Relaxed structures from a DFT study of cyclo[CH2CH2CH2CH2CHCH] adsorbed on Si-terminated hexagonal MoSi2(10-11)

They can include metastable forms and reference structures, such as a clean host or a free molecule. Learned potentials proposed many of the starting structures, and made any amorphous part.

A slab (C6H10Mo18Si42), relaxed in rev-vdW-DF2 with the first 27 atoms held:
76
Lattice="10.3614 0 0 -1.1248 10.3002 0 0 0 25" pbc="T T F"
Si 4.466 0.665 6
Si 9.451 2.389 6.018
Si 7.545 4.098 6
Si 2.169 5.822 6.018
Si 0.262 7.532 6
Si 5.248 9.255 6.018
Si 1.502 1.751 6.596
Si 4.58 5.184 6.596
Si 7.659 8.617 6.596
Si 7.383 1.099 7.139
Mo 5.476 2.832 7.148
Si 0.1 4.532 7.139
Mo 8.555 6.265 7.148
Si 3.179 7.965 7.139
Mo 1.273 9.699 7.148
Mo 9.818 0.487 7.717
Mo 2.536 3.92 7.717
Mo 5.614 7.354 7.717
Si 3.408 1.566 8.296
Mo 8.417 3.292 8.287
Si 6.487 4.999 8.296
Mo 1.134 6.726 8.287
Si -0.796 8.433 8.296
Mo 4.213 10.159 8.287
Si 0.491 2.657 8.839
Si 3.57 6.09 8.839
Si 6.649 9.524 8.839
Si 1.385 0.371 9.376
Si 6.365 2.12 9.419
Si 4.464 3.808 9.373
Si 9.434 5.522 9.425
Si 7.547 7.239 9.377
Si 2.16 8.973 9.423
Si 8.76 1.482 10.076
Si 1.484 4.911 10.087
Si 4.557 8.338 10.063
Mo 2.34 2.56 10.476
Mo 5.41 5.987 10.478
Si 0.084 7.689 10.523
Si 4.265 0.846 10.571
Si 7.355 4.264 10.595
Mo 8.49 9.407 10.589
Mo 6.662 0.212 11.13
Mo 9.79 3.622 11.209
Mo 2.505 7.055 11.181
Mo 5.263 3.056 11.604
Mo 8.34 6.463 11.603
Mo 1.069 9.901 11.601
Si 0.31 1.263 11.811
Si 3.398 4.71 11.833
Si 6.433 8.125 11.779
Si 0.362 5.896 12.238
Si 3.476 9.292 12.212
Si 7.643 2.385 12.267
Si 8.615 0.143 12.776
Si 3.261 1.725 12.807
Si 1.488 3.423 12.826
Si 6.302 5.165 12.824
Si 4.591 6.891 12.837
Si -0.757 8.429 12.825
H 6.928 8.746 14.381
H 1.105 0.434 14.523
C 7.638 9.588 14.493
C 9.054 8.989 14.618
H 9.002 8.057 15.215
C -0.288 9.948 15.25
H 7.372 0.671 15.437
H 9.591 1.858 15.395
H 0.647 9.402 15.462
C 8.303 0.136 15.693
C 9.379 1.104 16.179
C 0.302 0.342 16.506
H 6.925 9.748 16.521
H 1.072 1.026 16.898
H 9.014 1.655 17.059
H -1.027 9.898 17.298

A slab (C6H10Mo18Si42), relaxed in rev-vdW-DF2 with the first 27 atoms held:
76
Lattice="10.3614 0 0 -1.1248 10.3002 0 0 0 25" pbc="T T F"
Si 4.466 0.665 6
Si 9.451 2.389 6.018
Si 7.545 4.098 6
Si 2.169 5.822 6.018
Si 0.262 7.532 6
Si 5.248 9.255 6.018
Si 1.502 1.751 6.596
Si 4.58 5.184 6.596
Si 7.659 8.617 6.596
Si 7.383 1.099 7.139
Mo 5.476 2.832 7.148
Si 0.1 4.532 7.139
Mo 8.555 6.265 7.148
Si 3.179 7.965 7.139
Mo 1.273 9.699 7.148
Mo 9.818 0.487 7.717
Mo 2.536 3.92 7.717
Mo 5.614 7.354 7.717
Si 3.408 1.566 8.296
Mo 8.417 3.292 8.287
Si 6.487 4.999 8.296
Mo 1.134 6.726 8.287
Si -0.796 8.433 8.296
Mo 4.213 10.159 8.287
Si 0.491 2.657 8.839
Si 3.57 6.09 8.839
Si 6.649 9.524 8.839
Si 1.388 0.373 9.378
Si 6.366 2.108 9.422
Si 4.463 3.805 9.377
Si 9.443 5.553 9.419
Si 7.542 7.241 9.374
Si 2.151 8.954 9.423
Si 8.764 1.471 10.066
Si 1.479 4.916 10.078
Si 4.565 8.343 10.086
Si 4.292 0.817 10.514
Mo 5.418 5.992 10.481
Mo 8.488 9.42 10.479
Mo 2.334 2.541 10.587
Si 7.344 4.281 10.573
Si 0.07 7.696 10.592
Mo 9.741 3.645 11.131
Mo 6.709 0.19 11.186
Mo 2.505 7.059 11.205
Mo 5.276 3.032 11.598
Mo 8.341 6.489 11.606
Mo 1.058 9.893 11.603
Si 0.279 1.259 11.791
Si 3.389 4.699 11.82
Si 6.477 8.144 11.833
Si 7.681 2.426 12.21
Si 3.443 9.322 12.236
Si 0.36 5.826 12.268
Si 8.798 0.022 12.84
Si 3.453 1.537 12.789
Si 1.329 3.583 12.773
Si 6.328 5.156 12.812
Si 4.561 6.858 12.83
Si 9.383 8.596 12.822
H 0.897 1.873 14.445
C 3.011 2.231 14.542
C 1.569 2.756 14.48
H 3.695 3.093 14.663
H 2.533 0.41 15.609
C 3.188 1.291 15.736
C 1.224 3.557 15.741
H 0.186 3.927 15.697
H 4.224 0.916 15.791
H 1.881 4.444 15.808
H 0.67 1.847 16.936
C 2.824 2.042 17.028
C 1.421 2.658 16.972
H 3.567 2.845 17.189
H 2.902 1.362 17.891
H 1.224 3.23 17.892

A slab (C6H10Mo18Si42), relaxed in rev-vdW-DF2 with the first 27 atoms held:
76
Lattice="10.3614 0 0 -1.1248 10.3002 0 0 0 25" pbc="T T F"
Si 4.466 0.665 6
Si 9.451 2.389 6.018
Si 7.545 4.098 6
Si 2.169 5.822 6.018
Si 0.262 7.532 6
Si 5.248 9.255 6.018
Si 1.502 1.751 6.596
Si 4.58 5.184 6.596
Si 7.659 8.617 6.596
Si 7.383 1.099 7.139
Mo 5.476 2.832 7.148
Si 0.1 4.532 7.139
Mo 8.555 6.265 7.148
Si 3.179 7.965 7.139
Mo 1.273 9.699 7.148
Mo 9.818 0.487 7.717
Mo 2.536 3.92 7.717
Mo 5.614 7.354 7.717
Si 3.408 1.566 8.296
Mo 8.417 3.292 8.287
Si 6.487 4.999 8.296
Mo 1.134 6.726 8.287
Si -0.796 8.433 8.296
Mo 4.213 10.159 8.287
Si 0.491 2.657 8.839
Si 3.57 6.09 8.839
Si 6.649 9.524 8.839
Si 1.388 0.374 9.374
Si 6.37 2.107 9.423
Si 4.468 3.801 9.374
Si 9.44 5.554 9.417
Si 7.54 7.242 9.374
Si 2.147 8.95 9.424
Si 8.765 1.474 10.071
Si 1.472 4.912 10.071
Si 4.56 8.343 10.088
Si 4.288 0.818 10.513
Mo 5.418 5.99 10.477
Mo 8.49 9.424 10.482
Mo 2.334 2.539 10.591
Si 7.344 4.278 10.575
Si 0.077 7.696 10.594
Mo 9.738 3.647 11.137
Mo 6.707 0.191 11.172
Mo 2.511 7.039 11.222
Mo 5.272 3.033 11.614
Mo 8.341 6.487 11.602
Mo 1.055 9.888 11.59
Si 0.275 1.259 11.808
Si 3.41 4.702 11.76
Si 6.48 8.149 11.834
Si 7.676 2.42 12.218
Si 3.431 9.348 12.246
Si 0.355 5.819 12.259
Si 8.789 0.021 12.849
Si 3.478 1.575 12.817
Si 1.302 3.531 12.763
Si 6.331 5.155 12.819
Si 4.594 6.878 12.823
Si 9.37 8.587 12.823
H 1.857 0.943 14.454
C 2.581 1.772 14.539
H 3.317 4.641 14.495
C 1.78 3.091 14.578
H 0.841 2.935 15.144
C 2.551 4.274 15.203
H 4.967 3.048 15.442
H 1.856 5.116 15.363
H 4.162 0.669 15.547
C 3.474 1.507 15.761
C 4.245 2.741 16.223
C 3.276 3.892 16.493
H 2.826 1.168 16.592
H 3.814 4.773 16.879
H 4.831 2.5 17.123
H 2.549 3.592 17.27

A slab (C6H10Mo18Si42), relaxed in rev-vdW-DF2 with the first 27 atoms held:
76
Lattice="10.3614 0 0 -1.1248 10.3002 0 0 0 25" pbc="T T F"
Si 4.466 0.665 6
Si 9.451 2.389 6.018
Si 7.545 4.098 6
Si 2.169 5.822 6.018
Si 0.262 7.532 6
Si 5.248 9.255 6.018
Si 1.502 1.751 6.596
Si 4.58 5.184 6.596
Si 7.659 8.617 6.596
Si 7.383 1.099 7.139
Mo 5.476 2.832 7.148
Si 0.1 4.532 7.139
Mo 8.555 6.265 7.148
Si 3.179 7.965 7.139
Mo 1.273 9.699 7.148
Mo 9.818 0.487 7.717
Mo 2.536 3.92 7.717
Mo 5.614 7.354 7.717
Si 3.408 1.566 8.296
Mo 8.417 3.292 8.287
Si 6.487 4.999 8.296
Mo 1.134 6.726 8.287
Si -0.796 8.433 8.296
Mo 4.213 10.159 8.287
Si 0.491 2.657 8.839
Si 3.57 6.09 8.839
Si 6.649 9.524 8.839
Si 1.389 0.374 9.379
Si 6.367 2.108 9.421
Si 4.466 3.803 9.372
Si 9.441 5.548 9.42
Si 7.542 7.24 9.372
Si 2.151 8.955 9.423
Si 8.764 1.471 10.066
Si 1.474 4.916 10.073
Si 4.563 8.342 10.084
Si 4.288 0.816 10.52
Mo 5.416 5.99 10.481
Mo 8.488 9.417 10.478
Mo 2.337 2.547 10.588
Si 7.35 4.276 10.575
Si 0.068 7.693 10.587
Mo 6.702 0.191 11.184
Mo 9.751 3.636 11.153
Mo 2.501 7.057 11.203
Mo 5.28 3.032 11.595
Mo 8.339 6.486 11.603
Mo 1.051 9.891 11.607
Si 0.279 1.256 11.793
Si 3.407 4.717 11.783
Si 6.47 8.139 11.832
Si 7.679 2.418 12.216
Si 3.44 9.319 12.237
Si 0.355 5.832 12.262
Si 8.769 0.002 12.825
Si 3.396 1.54 12.777
Si 1.361 3.584 12.778
Si 6.33 5.154 12.808
Si 4.565 6.863 12.837
Si 9.375 8.592 12.822
H 0.383 1.326 14.447
C 3.155 2.354 14.533
H 3.907 3.162 14.494
C 1.759 3.013 14.582
C 0.656 2.113 15.169
H 1.819 3.938 15.19
H -0.256 2.712 15.328
H 0.973 10.124 15.374
H 4.391 0.836 15.485
C 3.5 1.443 15.725
C 2.338 0.557 16.167
C 1.101 1.408 16.452
H 3.79 2.091 16.574
H 0.275 0.782 16.826
H 1.508 10.279 17.057
H 1.329 2.149 17.241

A slab (C6H10Mo18Si42), relaxed in rev-vdW-DF2 with the first 27 atoms held:
76
Lattice="10.3614 0 0 -1.1248 10.3002 0 0 0 25" pbc="T T F"
Si 4.466 0.665 6
Si 9.451 2.389 6.018
Si 7.545 4.098 6
Si 2.169 5.822 6.018
Si 0.262 7.532 6
Si 5.248 9.255 6.018
Si 1.502 1.751 6.596
Si 4.58 5.184 6.596
Si 7.659 8.617 6.596
Si 7.383 1.099 7.139
Mo 5.476 2.832 7.148
Si 0.1 4.532 7.139
Mo 8.555 6.265 7.148
Si 3.179 7.965 7.139
Mo 1.273 9.699 7.148
Mo 9.818 0.487 7.717
Mo 2.536 3.92 7.717
Mo 5.614 7.354 7.717
Si 3.408 1.566 8.296
Mo 8.417 3.292 8.287
Si 6.487 4.999 8.296
Mo 1.134 6.726 8.287
Si -0.796 8.433 8.296
Mo 4.213 10.159 8.287
Si 0.491 2.657 8.839
Si 3.57 6.09 8.839
Si 6.649 9.524 8.839
Si 1.391 0.367 9.37
Si 6.361 2.12 9.416
Si 4.46 3.809 9.372
Si 9.428 5.519 9.426
Si 7.546 7.242 9.378
Si 2.166 8.971 9.422
Si 8.754 1.48 10.074
Si 1.479 4.908 10.088
Si 4.561 8.339 10.07
Mo 2.338 2.557 10.475
Mo 5.41 5.989 10.481
Si 0.081 7.686 10.518
Si 4.267 0.84 10.574
Si 7.358 4.262 10.592
Mo 8.499 9.413 10.591
Mo 6.66 0.21 11.143
Mo 9.791 3.599 11.227
Mo 2.501 7.053 11.173
Mo 5.259 3.049 11.6
Mo 8.333 6.458 11.6
Mo 1.072 9.896 11.61
Si 0.363 1.283 11.737
Si 3.398 4.711 11.834
Si 6.425 8.118 11.818
Si 0.351 5.912 12.245
Si 3.472 9.284 12.219
Si 7.629 2.389 12.258
Si 8.578 0.07 12.74
Si 3.249 1.712 12.815
Si 1.509 3.435 12.832
Si 6.276 5.14 12.817
Si 4.573 6.878 12.847
Si -0.725 8.439 12.837
H 7.47 7.297 14.407
H 9.999 0.711 14.508
C 8.146 10.177 14.523
C 8.954 8.866 14.627
C 8.149 7.686 15.187
H 5.701 8.902 15.206
H -0.518 9.044 15.259
H 7.614 0.983 15.4
H 8.836 6.855 15.42
C 8.279 0.143 15.668
C 6.349 9.205 16.05
C 7.292 8.055 16.401
H 8.858 0.473 16.552
H 6.722 7.168 16.721
H 5.683 9.44 16.895
H 7.934 8.351 17.252
